Relaxed structures: P-3m1 SrMg2Sb2(10-11) on Pnma Ca2Ge(100)

2 cells of SrMg2Sb2(10-11) on 2 of Ca2Ge(100), with [1-210] along [010]; the film is strained by +2.3% and +2.0% in the plane and −0.7% along its normal. The learned potential PET-MAD placed the film on the substrate, for up to three pairs of terminations. DFT then relaxed up to 6 Å on each side of the interface, with the rest of the substrate held and the rest of the film rigid, and the same atoms of each slab alone.

The interface (48 Ca, 24 Ge, 28 Mg, 28 Sb and 14 Sr atoms), relaxed in r2SCAN+rVV10:
142
Lattice="4.8228 0 0 0 17.9972 0 0 0 60.48" pbc="T T F"
Ca 1.204 7.314 7.072
Ca 1.204 16.313 7.072
Ca 1.201 3.648 7.545
Ca 1.201 12.647 7.545
Ge 3.615 5.561 8.167
Ge 3.615 14.56 8.167
Ge 1.206 0.964 8.639
Ge 1.206 9.963 8.639
Ca 3.618 8.479 9.265
Ca 3.618 17.478 9.265
Ca 3.62 2.901 10.151
Ca 3.62 11.899 10.151
Ca 1.208 6.122 10.518
Ca 1.208 15.121 10.518
Ca 1.205 0.69 11.606
Ca 1.205 9.688 11.606
Ge 1.206 3.572 12.312
Ge 3.617 8.071 12.259
Ge 1.206 12.57 12.312
Ge 3.617 17.07 12.259
Ca 3.617 5.186 13.014
Ca 3.617 14.184 13.014
Ca 3.617 1.605 14.049
Ca 3.617 10.603 14.049
Ca 1.206 7.394 14.33
Ca 1.206 16.393 14.33
Ca 1.206 3.813 15.364
Ca 1.206 12.811 15.364
Ge 1.206 0.927 16.12
Ge 3.617 5.427 16.067
Ge 1.206 9.926 16.12
Ge 3.617 14.425 16.067
Ca 3.617 8.312 16.822
Ca 3.617 17.311 16.822
Ca 3.617 2.895 17.857
Ca 3.617 11.893 17.857
Ca 1.206 6.104 18.138
Ca 1.206 15.103 18.138
Ca 1.206 0.687 19.172
Ca 1.206 9.685 19.172
Ge 1.206 3.572 19.928
Ge 3.617 8.071 19.874
Ge 1.206 12.57 19.928
Ge 3.617 17.07 19.874
Ca 3.617 5.186 20.63
Ca 3.617 14.184 20.63
Ca 3.617 1.605 21.664
Ca 3.617 10.603 21.664
Ca 1.206 7.394 21.945
Ca 1.206 16.393 21.945
Ca 1.206 3.813 22.98
Ca 1.206 12.811 22.98
Ge 1.262 0.941 23.731
Ge 3.617 5.427 23.682
Ge 1.147 9.94 23.733
Ge 3.617 14.425 23.682
Ca 3.567 8.324 24.458
Ca 3.665 17.322 24.456
Ca 3.818 2.842 25.448
Ca 3.418 11.843 25.447
Ca 1.451 6.09 25.725
Ca 0.958 15.088 25.725
Ca 1.526 0.549 26.832
Ca 0.882 9.549 26.836
Ge 1.623 3.537 27.539
Ge 3.242 8.141 27.496
Ge 0.782 12.538 27.542
Ge 3.988 17.14 27.491
Ca 4.057 5.431 28.133
Ca 3.171 14.435 28.137
Ca 4.064 1.867 28.987
Ca 3.165 10.872 28.986
Mg 1.867 3.899 30.232
Mg 0.536 12.9 30.235
Sr 2.234 7.686 30.972
Sr 0.16 16.688 30.994
Sb 4.406 5.21 31.171
Sb 2.818 14.21 31.173
Sb 2.203 1.249 31.49
Sb 0.2 10.249 31.489
Mg 4.595 2.619 32.443
Mg 2.63 11.616 32.443
Mg 4.758 5.782 33.928
Mg 2.465 14.78 33.93
Sb 2.362 7.22 34.59
Sb 0.038 16.22 34.591
Sr 2.384 0.664 34.873
Sr 0.016 9.66 34.871
Sb 4.817 3.14 35.175
Sb 2.405 12.139 35.175
Mg 2.404 4.599 35.943
Mg 4.815 13.598 35.943
Mg 2.407 7.683 37.462
Mg 4.819 16.681 37.462
Sb 2.406 0.139 38.229
Sb 4.818 9.138 38.229
Sr 4.817 2.6 38.499
Sr 2.406 11.599 38.499
Sb 2.405 5.066 38.77
Sb 4.817 14.064 38.77
Mg 4.815 6.524 39.538
Mg 2.404 15.523 39.538
Mg 2.407 0.61 41.057
Mg 4.819 9.608 41.057
Sb 4.818 2.065 41.824
Sb 2.406 11.063 41.824
Sr 2.406 4.525 42.094
Sr 4.817 13.524 42.094
Sb 4.817 6.991 42.364
Sb 2.405 15.989 42.364
Mg 2.404 8.45 43.133
Mg 4.815 17.448 43.133
Mg 4.819 2.535 44.651
Mg 2.407 11.534 44.651
Sb 2.406 3.99 45.418
Sb 4.818 12.989 45.418
Sr 4.817 6.451 45.688
Sr 2.406 15.449 45.688
Sb 2.405 8.916 45.959
Sb 4.817 17.915 45.959
Mg 2.404 1.376 46.728
Mg 4.815 10.375 46.728
Mg 2.407 4.46 48.246
Mg 4.819 13.459 48.246
Sb 4.818 5.915 49.013
Sb 2.406 14.914 49.013
Sr 2.407 8.35 49.296
Sr 4.819 17.349 49.296
Sb 2.407 1.85 49.557
Sb 4.818 10.849 49.557
Mg 4.82 3.318 50.327
Mg 2.409 12.316 50.327
Mg 0.002 6.481 51.806
Mg 2.413 15.479 51.806
Sb 2.411 7.847 52.675
Sb 4.822 16.846 52.675
Sr 2.413 1.259 52.814
Sr 0.002 10.258 52.814
Sb 0.003 3.741 53.17
Sb 2.415 12.739 53.17
Mg 2.413 5.162 53.452
Mg 0.002 14.161 53.452

The strained slab of P-3m1 SrMg2Sb2(10-11) alone (28 Mg, 28 Sb and 14 Sr atoms), relaxed in r2SCAN+rVV10:
70
Lattice="4.8228 0 0 0 17.9972 0 0 0 35.84" pbc="T T F"
Mg 2.404 3.898 6.55
Mg 4.815 12.897 6.551
Sb 4.815 5.322 6.83
Sb 2.404 14.32 6.831
Sr 2.404 7.797 7.209
Sr 4.816 16.795 7.21
Sb 2.404 1.213 7.329
Sb 4.816 10.212 7.329
Mg 4.816 2.583 8.208
Mg 2.404 11.581 8.209
Mg 4.816 5.745 9.685
Mg 2.404 14.744 9.685
Sb 2.404 7.2 10.464
Sb 4.816 16.199 10.464
Sr 2.404 0.698 10.719
Sr 4.816 9.696 10.719
Sb 4.816 3.141 11.006
Sb 2.404 12.139 11.006
Mg 2.403 4.599 11.775
Mg 4.814 13.598 11.775
Mg 2.406 7.683 13.293
Mg 4.817 16.682 13.293
Sb 2.405 0.14 14.06
Sb 4.816 9.138 14.06
Sr 4.816 2.6 14.33
Sr 2.405 11.599 14.33
Sb 2.404 5.066 14.601
Sb 4.816 14.065 14.601
Mg 4.814 6.525 15.369
Mg 2.403 15.523 15.369
Mg 2.406 0.61 16.888
Mg 4.817 9.609 16.888
Sb 4.816 2.065 17.655
Sb 2.405 11.064 17.655
Sr 2.405 4.526 17.925
Sr 4.816 13.524 17.925
Sb 4.816 6.991 18.195
Sb 2.404 15.99 18.195
Mg 2.403 8.45 18.964
Mg 4.814 17.448 18.964
Mg 4.817 2.535 20.483
Mg 2.406 11.534 20.483
Sb 2.405 3.99 21.25
Sb 4.816 12.989 21.25
Sr 4.816 6.451 21.52
Sr 2.405 15.45 21.52
Sb 2.404 8.917 21.79
Sb 4.816 17.915 21.79
Mg 2.403 1.377 22.559
Mg 4.814 10.375 22.559
Mg 2.406 4.461 24.077
Mg 4.817 13.459 24.077
Sb 4.816 5.916 24.844
Sb 2.405 14.914 24.844
Sr 2.406 8.351 25.127
Sr 4.817 17.349 25.127
Sb 2.405 1.851 25.388
Sb 4.817 10.849 25.388
Mg 4.819 3.318 26.158
Mg 2.407 12.317 26.158
Mg 0 6.481 27.637
Mg 2.412 15.48 27.637
Sb 2.41 7.847 28.506
Sb 4.821 16.846 28.506
Sr 2.412 1.259 28.645
Sr 0 10.258 28.645
Sb 0.002 3.741 29.001
Sb 2.413 12.74 29.001
Mg 2.412 5.163 29.283
Mg 0.001 14.161 29.283
